Relaxed structures: Fm-3m Al(111) on Pm-3n Mo3Ga(100)

14 cells of Al(111) on 4 of Mo3Ga(100), with [1-21] along [010]; the film is strained by +1.3% and +0.3% in the plane and −0.4% along its normal. The learned potential PET-MAD placed the film on the substrate, for up to three pairs of terminations. DFT then relaxed up to 6 Å on each side of the interface, with the rest of the substrate held and the rest of the film rigid, and the same atoms of each slab alone.

The interface (Al84Ga20Mo60), relaxed in r2SCAN+rVV10:
164
Lattice="4.9352 0 0 0 19.7406 0 0 0 38.4" pbc="T T F"
Ga 2.462 2.466 7.058
Ga 2.462 7.401 7.058
Ga 2.462 12.336 7.058
Ga 2.462 17.271 7.058
Mo 3.706 0 7.409
Mo 1.228 4.93 7.408
Mo 3.706 4.935 7.409
Mo 1.228 9.865 7.408
Mo 3.706 9.87 7.409
Mo 1.228 14.8 7.408
Mo 3.706 14.806 7.409
Mo 1.228 19.736 7.408
Mo 4.932 2.465 8.268
Mo 4.932 7.4 8.268
Mo 4.932 12.335 8.268
Mo 4.932 17.27 8.268
Mo 2.467 1.244 9.603
Mo 2.468 3.691 9.602
Mo 2.467 6.18 9.603
Mo 2.468 8.626 9.602
Mo 2.467 11.115 9.603
Mo 2.468 13.561 9.602
Mo 2.467 16.05 9.603
Mo 2.468 18.496 9.602
Ga 0.001 0 9.701
Ga 0.001 4.935 9.701
Ga 0.001 9.87 9.701
Ga 0.001 14.805 9.701
Mo 0 2.467 10.815
Mo 0 7.403 10.815
Mo 0 12.338 10.815
Mo 0 17.273 10.815
Mo 1.234 0 12.064
Mo 3.701 0 12.064
Ga 2.468 2.468 12.064
Mo 1.234 4.935 12.064
Mo 3.701 4.935 12.064
Ga 2.468 7.403 12.064
Mo 1.234 9.87 12.064
Mo 3.701 9.87 12.064
Ga 2.468 12.338 12.064
Mo 1.234 14.806 12.064
Mo 3.701 14.806 12.064
Ga 2.468 17.273 12.064
Mo 4.932 2.468 13.32
Mo 4.934 7.405 13.324
Mo 0.003 12.332 13.318
Mo 0.002 17.274 13.318
Ga 4.934 0 14.524
Mo 2.466 1.226 14.508
Mo 2.464 3.712 14.509
Ga 4.931 4.937 14.528
Mo 2.465 6.163 14.514
Mo 2.47 8.646 14.519
Ga 0.003 9.868 14.54
Mo 2.469 11.095 14.519
Mo 2.472 13.575 14.516
Ga 0.004 14.804 14.522
Mo 2.471 16.028 14.507
Mo 2.466 18.514 14.506
Mo 0 2.469 15.795
Mo 0.01 7.402 15.802
Mo 0.002 12.338 15.788
Mo 4.93 17.271 15.792
Ga 2.469 2.47 16.873
Ga 2.483 7.403 16.889
Ga 2.471 12.328 16.903
Ga 2.461 17.267 16.866
Mo 3.688 0.004 16.974
Mo 1.231 4.936 16.985
Mo 3.677 4.934 16.982
Mo 1.253 9.871 17.008
Mo 3.701 9.868 17.005
Mo 1.256 14.802 16.971
Mo 3.702 14.8 16.979
Mo 1.238 19.736 16.974
Mo 0.014 12.331 18.348
Mo 4.912 2.462 18.385
Mo 0.009 7.399 18.387
Mo 0.01 17.291 18.375
Al 2.502 18.5 19.143
Al 2.417 1.236 19.162
Al 2.418 3.695 19.18
Al 2.429 6.168 19.195
Al 2.463 8.627 19.199
Al 2.494 13.565 19.21
Al 2.503 16.042 19.177
Al 2.5 11.11 19.269
Al 4.926 0.002 19.52
Al 4.887 4.923 19.506
Al 0.002 9.867 19.546
Al 0.034 14.838 19.461
Al 0.34 12.515 20.903
Al 4.218 2.442 20.977
Al 4.32 7.344 20.992
Al 0.686 17.321 20.992
Al 2.397 19.68 21.549
Al 2.854 4.918 21.607
Al 1.962 14.85 21.581
Al 3.007 9.706 21.666
Al 1.735 2.426 22.157
Al 1.797 7.41 22.216
Al 2.774 12.323 22.215
Al 3.199 17.233 22.212
Al 4.859 0.049 22.326
Al 0.381 4.874 22.356
Al 0.526 10.286 22.353
Al 4.439 14.73 22.359
Al 1.25 0.562 24.582
Al 3.718 1.972 24.582
Al 1.25 3.382 24.582
Al 3.718 4.792 24.582
Al 1.25 6.202 24.582
Al 3.718 7.612 24.582
Al 1.25 9.022 24.582
Al 3.718 10.432 24.582
Al 1.25 11.842 24.582
Al 3.718 13.252 24.582
Al 1.25 14.662 24.582
Al 3.718 16.073 24.582
Al 1.25 17.483 24.582
Al 3.718 18.893 24.582
Al 2.895 0.562 26.869
Al 0.428 1.972 26.869
Al 2.895 3.382 26.869
Al 0.428 4.792 26.869
Al 2.895 6.202 26.869
Al 0.428 7.612 26.869
Al 2.895 9.022 26.869
Al 0.428 10.432 26.869
Al 2.895 11.842 26.869
Al 0.428 13.252 26.869
Al 2.895 14.662 26.869
Al 0.428 16.073 26.869
Al 2.895 17.483 26.869
Al 0.428 18.893 26.869
Al 4.539 0.557 29.152
Al 2.071 1.968 29.152
Al 4.539 3.378 29.152
Al 2.071 4.788 29.152
Al 4.539 6.198 29.152
Al 2.071 7.608 29.152
Al 4.539 9.018 29.152
Al 2.071 10.428 29.152
Al 4.539 11.838 29.152
Al 2.071 13.248 29.152
Al 4.539 14.658 29.152
Al 2.071 16.068 29.152
Al 4.539 17.478 29.152
Al 2.071 18.888 29.152
Al 1.246 0.552 31.459
Al 3.714 1.962 31.459
Al 1.246 3.372 31.459
Al 3.714 4.782 31.459
Al 1.246 6.192 31.459
Al 3.714 7.602 31.459
Al 1.246 9.012 31.459
Al 3.714 10.422 31.459
Al 1.246 11.832 31.459
Al 3.714 13.242 31.459
Al 1.246 14.652 31.459
Al 3.714 16.062 31.459
Al 1.246 17.472 31.459
Al 3.714 18.882 31.459

The strained slab of Fm-3m Al(111) alone (Al84), relaxed in r2SCAN+rVV10:
84
Lattice="4.9352 0 0 0 19.7406 0 0 0 25.6" pbc="T T F"
Al 2.899 0.541 7.066
Al 0.432 1.951 7.066
Al 2.899 3.361 7.066
Al 0.432 4.771 7.066
Al 2.899 6.181 7.066
Al 0.432 7.591 7.066
Al 2.899 9.001 7.066
Al 0.432 10.411 7.066
Al 2.899 11.821 7.066
Al 0.432 13.231 7.066
Al 2.899 14.641 7.066
Al 0.432 16.051 7.066
Al 2.899 17.461 7.066
Al 0.432 18.872 7.066
Al 4.545 0.538 9.374
Al 2.077 1.948 9.374
Al 4.545 3.358 9.374
Al 2.077 4.768 9.374
Al 4.545 6.178 9.374
Al 2.077 7.588 9.374
Al 4.545 8.998 9.374
Al 2.077 10.408 9.374
Al 4.545 11.818 9.374
Al 2.077 13.228 9.374
Al 4.545 14.638 9.374
Al 2.077 16.048 9.374
Al 4.545 17.458 9.374
Al 2.077 18.868 9.374
Al 1.247 0.539 11.657
Al 3.714 1.949 11.657
Al 1.247 3.359 11.657
Al 3.714 4.769 11.657
Al 1.247 6.179 11.657
Al 3.714 7.589 11.657
Al 1.247 8.999 11.657
Al 3.714 10.409 11.657
Al 1.247 11.819 11.657
Al 3.714 13.229 11.657
Al 1.247 14.639 11.657
Al 3.714 16.049 11.657
Al 1.247 17.459 11.657
Al 3.714 18.869 11.657
Al 2.892 0.539 13.943
Al 0.424 1.949 13.943
Al 2.892 3.359 13.943
Al 0.424 4.769 13.943
Al 2.892 6.179 13.943
Al 0.424 7.589 13.943
Al 2.892 8.999 13.943
Al 0.424 10.409 13.943
Al 2.892 11.819 13.943
Al 0.424 13.229 13.943
Al 2.892 14.639 13.943
Al 0.424 16.049 13.943
Al 2.892 17.459 13.943
Al 0.424 18.869 13.943
Al 4.535 0.534 16.226
Al 2.068 1.944 16.226
Al 4.535 3.354 16.226
Al 2.068 4.764 16.226
Al 4.535 6.174 16.226
Al 2.068 7.584 16.226
Al 4.535 8.995 16.226
Al 2.068 10.405 16.226
Al 4.535 11.815 16.226
Al 2.068 13.225 16.226
Al 4.535 14.635 16.226
Al 2.068 16.045 16.226
Al 4.535 17.455 16.226
Al 2.068 18.865 16.226
Al 1.242 0.528 18.534
Al 3.71 1.938 18.534
Al 1.242 3.349 18.534
Al 3.71 4.758 18.534
Al 1.242 6.169 18.534
Al 3.71 7.579 18.534
Al 1.242 8.989 18.534
Al 3.71 10.399 18.534
Al 1.242 11.809 18.534
Al 3.71 13.219 18.534
Al 1.242 14.629 18.534
Al 3.71 16.039 18.534
Al 1.242 17.449 18.534
Al 3.71 18.859 18.534

The interface (Al84Ga20Mo60), relaxed in r2SCAN+rVV10:
164
Lattice="4.9352 0 0 0 19.7406 0 0 0 38.4" pbc="T T F"
Mo 4.912 2.463 6.985
Mo 4.912 7.398 6.985
Mo 4.912 12.334 6.985
Mo 4.912 17.269 6.985
Ga 0.001 -0.001 8.006
Ga 0.001 4.934 8.006
Ga 0.001 9.87 8.006
Ga 0.001 14.805 8.006
Mo 2.471 1.248 8.152
Mo 2.471 3.688 8.151
Mo 2.471 6.183 8.152
Mo 2.471 8.624 8.151
Mo 2.471 11.118 8.152
Mo 2.471 13.559 8.151
Mo 2.471 16.053 8.152
Mo 2.471 18.494 8.151
Mo 0.002 2.469 9.281
Mo 0.002 7.404 9.281
Mo 0.002 12.339 9.281
Mo 0.002 17.274 9.281
Mo 1.227 0.002 10.53
Mo 3.708 0.001 10.527
Mo 1.227 4.937 10.53
Mo 3.708 4.936 10.527
Mo 1.227 9.872 10.53
Mo 3.708 9.871 10.527
Mo 1.227 14.807 10.53
Mo 3.708 14.806 10.527
Ga 2.47 2.469 10.572
Ga 2.47 7.404 10.572
Ga 2.47 12.339 10.572
Ga 2.47 17.274 10.572
Mo 0.002 2.467 11.799
Mo 0.002 7.402 11.799
Mo 0.002 12.337 11.799
Mo 0.002 17.272 11.799
Ga 0 0 13.004
Mo 2.468 1.234 13.004
Mo 2.468 3.701 13.004
Ga 0 4.935 13.004
Mo 2.468 6.169 13.004
Mo 2.468 8.636 13.004
Ga 0 9.87 13.004
Mo 2.468 11.104 13.004
Mo 2.468 13.572 13.004
Ga 0 14.806 13.004
Mo 2.468 16.039 13.004
Mo 2.468 18.507 13.004
Mo 4.895 2.467 14.311
Mo 0.005 7.403 14.294
Mo 0.047 12.338 14.308
Mo 4.934 17.273 14.294
Mo 1.182 0.007 15.45
Ga 2.408 2.468 15.435
Mo 1.189 4.927 15.45
Ga 2.475 7.403 15.415
Mo 1.298 9.868 15.447
Mo 3.759 9.877 15.445
Ga 2.535 12.338 15.437
Mo 1.289 14.807 15.448
Mo 3.751 14.797 15.446
Ga 2.466 17.272 15.416
Mo 3.651 4.939 15.454
Mo 3.644 19.737 15.454
Mo 4.813 2.467 16.821
Mo 0.013 7.405 16.797
Mo 0.127 12.336 16.806
Mo 4.931 17.27 16.798
Mo 2.339 1.232 17.841
Mo 2.359 3.703 17.843
Mo 2.315 6.188 17.814
Mo 2.645 8.627 17.816
Mo 2.612 11.101 17.847
Mo 2.586 13.572 17.849
Mo 2.626 16.046 17.816
Mo 2.299 18.486 17.814
Ga 4.805 4.947 17.869
Ga 0.158 9.864 17.851
Ga 0.136 14.809 17.85
Ga 4.788 19.728 17.871
Al 3.735 6.802 19.939
Al 1.181 8.021 19.91
Al 1.186 16.704 19.915
Al 3.739 17.922 19.937
Al 1.279 2.488 20
Al 3.664 12.362 20.02
Al 3.768 1.108 20.088
Al 3.764 3.895 20.102
Al 1.334 5.222 20.094
Al 3.624 9.606 20.107
Al 1.161 10.975 20.071
Al 1.168 13.78 20.089
Al 3.63 15.118 20.11
Al 1.34 19.497 20.091
Al 2.893 5.343 22.338
Al 0.393 6.743 22.289
Al 2.823 8.139 22.317
Al 0.387 9.536 22.31
Al 0.352 12.364 22.336
Al 0.388 15.196 22.32
Al 2.827 16.592 22.318
Al 0.396 17.988 22.291
Al 2.897 19.389 22.335
Al 0.431 1.085 22.354
Al 2.876 2.494 22.362
Al 0.431 3.904 22.358
Al 2.812 10.967 22.353
Al 2.815 13.763 22.357
Al 2.006 1.085 24.643
Al 4.473 2.495 24.643
Al 2.006 3.905 24.643
Al 4.473 5.315 24.643
Al 2.006 6.725 24.643
Al 4.473 8.135 24.643
Al 2.006 9.545 24.643
Al 4.473 10.955 24.643
Al 2.006 12.365 24.643
Al 4.473 13.775 24.643
Al 2.006 15.185 24.643
Al 4.473 16.595 24.643
Al 2.006 18.005 24.643
Al 4.473 19.415 24.643
Al 3.651 1.085 26.93
Al 1.183 2.495 26.93
Al 3.651 3.905 26.93
Al 1.183 5.315 26.93
Al 3.651 6.725 26.93
Al 1.183 8.135 26.93
Al 3.651 9.545 26.93
Al 1.183 10.955 26.93
Al 3.651 12.365 26.93
Al 1.183 13.775 26.93
Al 3.651 15.185 26.93
Al 1.183 16.595 26.93
Al 3.651 18.005 26.93
Al 1.183 19.415 26.93
Al 0.359 1.08 29.213
Al 2.826 2.49 29.213
Al 0.359 3.9 29.213
Al 2.826 5.31 29.213
Al 0.359 6.72 29.213
Al 2.826 8.13 29.213
Al 0.359 9.54 29.213
Al 2.826 10.951 29.213
Al 0.359 12.361 29.213
Al 2.826 13.771 29.213
Al 0.359 15.181 29.213
Al 2.826 16.591 29.213
Al 0.359 18.001 29.213
Al 2.826 19.411 29.213
Al 2.001 1.074 31.52
Al 4.469 2.485 31.52
Al 2.001 3.894 31.52
Al 4.469 5.305 31.52
Al 2.001 6.715 31.52
Al 4.469 8.125 31.52
Al 2.001 9.535 31.52
Al 4.469 10.945 31.52
Al 2.001 12.355 31.52
Al 4.469 13.765 31.52
Al 2.001 15.175 31.52
Al 4.469 16.585 31.52
Al 2.001 17.995 31.52
Al 4.469 19.405 31.52
